Relaxed surfaces of Ba4Ni3O10 (Cmce)

Miller indices refer to the conventional cell with roughly a = 5.6 Å, b = 13.1 Å, c = 12.5 Å. A slab's termination, or an adsorbate's site, needn't be the most stable one. Unless it was free, the lattice is the bulk crystal's, which may come from another functional.

A (010) slab with H added as an adsorbate (16 Ba, 1 H, 12 Ni and 40 O atoms, net moment 1 μB), relaxed in r2SCAN with the first 22 atoms held:
69
Lattice="5.6389 0 0 0 12.7125 0 0 0 29.0693" pbc="T T F"
O 5.638 8.343 6.673
O 2.816 10.724 6.673
Ba 2.819 8.122 6.832
Ba 5.637 10.944 6.831
Ni 5.638 8.249 8.501
Ni 2.818 10.818 8.501
O 1.23 6.855 8.712
O 4.404 6.863 8.711
O 1.425 9.521 8.662
O 4.244 9.546 8.659
O 1.584 12.204 8.711
O 4.049 12.213 8.711
Ba 5.632 1.807 9.516
Ba 2.812 4.549 9.516
O 2.812 1.827 9.621
O 5.632 4.528 9.622
Ni 2.815 0.019 10.015
Ni 5.635 6.337 10.016
O 5.638 8.146 10.479
O 2.819 10.922 10.478
Ba 2.819 8.162 10.587
Ba 5.638 10.906 10.586
O 1.589 0.508 11.345
O 4.037 0.509 11.346
O 1.216 5.847 11.345
O 4.411 5.849 11.344
O 1.4 3.173 11.382
O 4.224 3.174 11.382
Ni 2.813 1.92 11.583
Ni 5.632 4.43 11.581
O 2.813 8.306 13.142
Ba 5.635 7.854 13.235
O 5.634 10.812 13.161
Ba 2.815 11.238 13.245
Ba 5.633 1.501 13.329
Ba 2.815 4.856 13.304
O 2.812 1.899 13.424
O 5.633 4.434 13.42
Ni 2.811 8.289 14.976
Ni 5.631 10.801 14.998
O 1.589 6.863 15.189
O 4.04 6.878 15.187
O 1.375 9.523 15.198
O 4.195 9.566 15.196
O 1.219 12.217 15.233
O 4.408 12.231 15.234
Ba 2.818 1.796 16.013
Ba 0.002 4.541 16.001
O 2.824 4.519 15.956
O 0.002 1.839 16.138
Ni 2.817 6.355 16.504
Ni 5.635 12.71 16.565
O 2.811 8.154 16.93
O 5.628 10.902 16.948
Ba 5.629 8.131 17.043
Ba 2.808 10.898 17.047
O 1.584 5.813 17.811
O 4.06 5.821 17.808
O 1.233 0.5 17.864
O 4.404 0.508 17.865
Ni 2.827 4.427 17.935
Ni 0.002 1.883 18.107
O 1.444 3.168 18.215
O 4.219 3.183 18.222
Ba 2.822 1.638 19.856
O 0.003 1.866 19.946
Ba 0.023 4.489 19.894
O 2.762 4.092 20.88
H 2.832 4.328 21.811

A (010) slab with H added as an adsorbate (16 Ba, 1 H, 12 Ni and 40 O atoms, net moment 1 μB), relaxed in r2SCAN with the first 22 atoms held:
69
Lattice="5.6389 0 0 0 12.7125 0 0 0 29.0693" pbc="T T F"
O 5.638 8.343 6.673
O 2.816 10.724 6.673
Ba 2.819 8.122 6.832
Ba 5.637 10.944 6.831
Ni 5.638 8.249 8.501
Ni 2.818 10.818 8.501
O 1.23 6.855 8.712
O 4.404 6.863 8.711
O 1.425 9.521 8.662
O 4.244 9.546 8.659
O 1.584 12.204 8.711
O 4.049 12.213 8.711
Ba 5.632 1.807 9.516
Ba 2.812 4.549 9.516
O 2.812 1.827 9.621
O 5.632 4.528 9.622
Ni 2.815 0.019 10.015
Ni 5.635 6.337 10.016
O 5.638 8.146 10.479
O 2.819 10.922 10.478
Ba 2.819 8.162 10.587
Ba 5.638 10.906 10.586
O 1.587 0.51 11.347
O 4.035 0.511 11.349
O 1.219 5.845 11.349
O 4.411 5.846 11.349
O 1.408 3.185 11.384
O 4.219 3.183 11.391
Ni 2.809 1.928 11.579
Ni 5.634 4.434 11.584
O 2.814 8.193 13.082
O 5.614 10.731 13.154
Ba 5.621 1.479 13.333
Ba 2.821 4.856 13.319
Ba 0.023 7.796 13.26
Ba 2.801 11.222 13.256
O 2.805 1.933 13.418
O 5.638 4.461 13.427
Ni 2.873 8.237 14.899
Ni 5.612 10.742 14.998
O 1.391 9.486 15.141
O 4.164 9.511 15.188
O 1.193 12.195 15.216
O 4.351 12.239 15.233
O 1.655 6.876 15.323
O 4.136 6.853 15.421
Ba 2.808 1.796 15.977
Ba 0.003 4.565 16.018
O 5.626 1.785 16.105
O 2.83 4.621 16.147
Ni 5.608 12.677 16.534
Ni 2.846 6.372 16.667
O 5.602 10.867 16.938
Ba 2.789 10.953 17.038
Ba 0.032 8.204 17.077
O 2.843 8.164 17.577
O 1.221 0.474 17.849
O 4.387 0.483 17.858
O 1.405 3.15 17.927
O 4.215 3.151 17.927
O 1.581 5.828 17.946
O 4.05 5.812 17.983
Ni 5.63 1.859 18.074
Ni 2.812 4.42 18.135
H 2.838 7.692 18.423
Ba 2.807 1.693 19.737
Ba 5.635 4.511 19.793
O 5.632 1.925 19.905
O 2.805 4.292 19.955

A (010) slab with H added as an adsorbate (16 Ba, 1 H, 12 Ni and 40 O atoms, net moment 1 μB), relaxed in r2SCAN with the first 22 atoms held:
69
Lattice="5.6389 0 0 0 12.7125 0 0 0 29.0693" pbc="T T F"
O 5.638 8.343 6.673
O 2.816 10.724 6.673
Ba 2.819 8.122 6.832
Ba 5.637 10.944 6.831
Ni 5.638 8.249 8.501
Ni 2.818 10.818 8.501
O 1.23 6.855 8.712
O 4.404 6.863 8.711
O 1.425 9.521 8.662
O 4.244 9.546 8.659
O 1.584 12.204 8.711
O 4.049 12.213 8.711
Ba 5.632 1.807 9.516
Ba 2.812 4.549 9.516
O 2.812 1.827 9.621
O 5.632 4.528 9.622
Ni 2.815 0.019 10.015
Ni 5.635 6.337 10.016
O 5.638 8.146 10.479
O 2.819 10.922 10.478
Ba 2.819 8.162 10.587
Ba 5.638 10.906 10.586
O 1.593 0.509 11.345
O 4.038 0.514 11.344
O 1.217 5.843 11.348
O 4.409 5.849 11.348
O 1.397 3.176 11.387
O 4.213 3.189 11.382
Ni 2.814 1.927 11.581
Ni 5.63 4.432 11.586
O 0.004 10.79 13.116
Ba 5.633 7.812 13.241
O 2.794 8.2 13.154
Ba 2.823 11.214 13.226
Ba 0.002 1.488 13.327
Ba 2.805 4.861 13.334
O 2.818 1.925 13.419
O 5.628 4.454 13.433
Ni 0.006 10.781 14.943
Ni 2.806 8.271 14.982
O 4.276 9.474 15.106
O 1.462 9.562 15.145
O 1.228 12.197 15.168
O 4.422 12.185 15.18
O 4.012 6.818 15.254
O 1.574 6.871 15.266
Ba 2.827 1.801 15.991
Ba 5.618 4.546 16.035
O 0.02 1.781 16.071
O 2.778 4.583 16.174
Ni 0.018 12.676 16.516
Ni 2.829 6.4 16.586
O 0.008 10.872 16.896
O 2.84 8.214 16.954
Ba 5.601 8.231 17.035
Ba 2.828 10.924 17.023
O 1.29 0.438 17.798
O 4.419 0.445 17.817
O 4.273 3.101 17.941
O 4.07 5.897 17.891
O 1.357 3.196 17.958
O 1.54 6.095 18.025
Ni 0.024 1.851 18.053
Ni 2.859 4.393 18.105
H 2.093 6.482 18.721
Ba 2.818 1.676 19.701
Ba 5.587 4.451 19.826
O 0.012 1.899 19.897
O 2.853 4.324 19.933

A (010) slab with H added as an adsorbate (16 Ba, 1 H, 12 Ni and 40 O atoms, net moment 1 μB), relaxed in r2SCAN with the first 22 atoms held:
69
Lattice="5.6389 0 0 0 12.7125 0 0 0 29.0693" pbc="T T F"
O 5.638 8.343 6.673
O 2.816 10.724 6.673
Ba 2.819 8.122 6.832
Ba 5.637 10.944 6.831
Ni 5.638 8.249 8.501
Ni 2.818 10.818 8.501
O 1.23 6.855 8.712
O 4.404 6.863 8.711
O 1.425 9.521 8.662
O 4.244 9.546 8.659
O 1.584 12.204 8.711
O 4.049 12.213 8.711
Ba 5.632 1.807 9.516
Ba 2.812 4.549 9.516
O 2.812 1.827 9.621
O 5.632 4.528 9.622
Ni 2.815 0.019 10.015
Ni 5.635 6.337 10.016
O 5.638 8.146 10.479
O 2.819 10.922 10.478
Ba 2.819 8.162 10.587
Ba 5.638 10.906 10.586
O 1.59 0.512 11.345
O 4.036 0.511 11.346
O 1.217 5.845 11.349
O 4.409 5.844 11.347
O 1.41 3.185 11.385
O 4.224 3.178 11.384
Ni 2.813 1.925 11.582
Ni 5.632 4.43 11.584
O 2.816 8.243 13.134
O 5.636 10.819 13.131
Ba 5.633 7.84 13.237
Ba 2.818 11.224 13.235
Ba 5.635 1.478 13.334
Ba 2.813 4.862 13.319
O 2.813 1.917 13.423
O 5.631 4.438 13.428
Ni 2.81 8.276 14.962
Ni 5.632 10.791 14.962
O 1.352 9.486 15.133
O 4.169 9.572 15.132
O 1.591 6.842 15.211
O 4.035 6.865 15.215
O 1.222 12.191 15.204
O 4.417 12.22 15.209
Ba 2.826 1.773 15.998
Ba 5.637 4.545 16.008
O 0.014 1.795 16.129
O 2.817 4.552 16.157
Ni 2.808 6.403 16.556
Ni 0.007 12.675 16.554
O 2.807 8.196 16.923
O 5.631 10.865 16.914
Ba 5.625 8.172 17.03
Ba 2.809 10.894 17.027
O 1.289 0.419 17.836
O 4.388 0.439 17.846
O 1.536 5.925 17.849
O 4.073 5.913 17.857
O 1.455 3.162 18.05
O 4.203 3.167 18.039
Ni 2.818 4.487 18.02
Ni 0.009 1.868 18.08
Ba 2.824 1.601 19.65
Ba 0.004 4.531 19.694
O 0.001 1.951 19.923
O 2.821 4.612 19.965
H 2.828 5.578 19.983

A (010) slab (16 Ba, 12 Ni and 40 O atoms), relaxed in r2SCAN with the first 22 atoms held:
68
Lattice="5.6389 0 0 0 12.7125 0 0 0 29.0693" pbc="T T F"
O 5.638 8.343 6.673
O 2.816 10.724 6.673
Ba 2.819 8.122 6.832
Ba 5.637 10.944 6.831
Ni 5.638 8.249 8.501
Ni 2.818 10.818 8.501
O 1.23 6.855 8.712
O 4.404 6.863 8.711
O 1.425 9.521 8.662
O 4.244 9.546 8.659
O 1.584 12.204 8.711
O 4.049 12.213 8.711
Ba 5.632 1.807 9.516
Ba 2.812 4.549 9.516
O 2.812 1.827 9.621
O 5.632 4.528 9.622
Ni 2.815 0.019 10.015
Ni 5.635 6.337 10.016
O 5.638 8.146 10.479
O 2.819 10.922 10.478
Ba 2.819 8.162 10.587
Ba 5.638 10.906 10.586
O 1.59 0.508 11.345
O 4.037 0.51 11.345
O 1.218 5.846 11.346
O 4.41 5.848 11.346
O 1.402 3.176 11.38
O 4.222 3.179 11.38
Ni 2.813 1.924 11.578
Ni 5.632 4.431 11.579
Ba 5.635 7.845 13.244
O 2.815 8.27 13.153
O 5.634 10.797 13.152
Ba 2.815 11.223 13.244
Ba 5.633 1.49 13.322
Ba 2.814 4.865 13.322
O 2.813 1.914 13.415
O 5.632 4.441 13.415
Ni 2.814 8.281 14.99
Ni 5.634 10.787 14.989
O 1.591 6.863 15.223
O 4.038 6.866 15.223
O 1.398 9.529 15.188
O 4.218 9.539 15.188
O 1.218 12.201 15.222
O 4.411 12.204 15.222
Ba 2.815 1.807 15.98
Ba 5.635 4.548 15.981
O 5.635 1.79 16.088
O 2.815 4.565 16.088
Ni 2.815 6.374 16.552
Ni 5.634 12.693 16.551
O 2.814 8.183 16.947
O 5.633 10.885 16.946
Ba 5.633 8.164 17.052
Ba 2.813 10.904 17.052
O 1.228 0.503 17.855
O 4.402 0.504 17.855
O 1.405 3.177 17.908
O 4.224 3.177 17.908
O 1.583 5.851 17.856
O 4.047 5.852 17.856
Ni 5.635 1.893 18.066
Ni 2.815 4.462 18.067
Ba 2.815 1.766 19.735
Ba 5.635 4.588 19.735
O 5.635 1.986 19.895
O 2.815 4.369 19.895
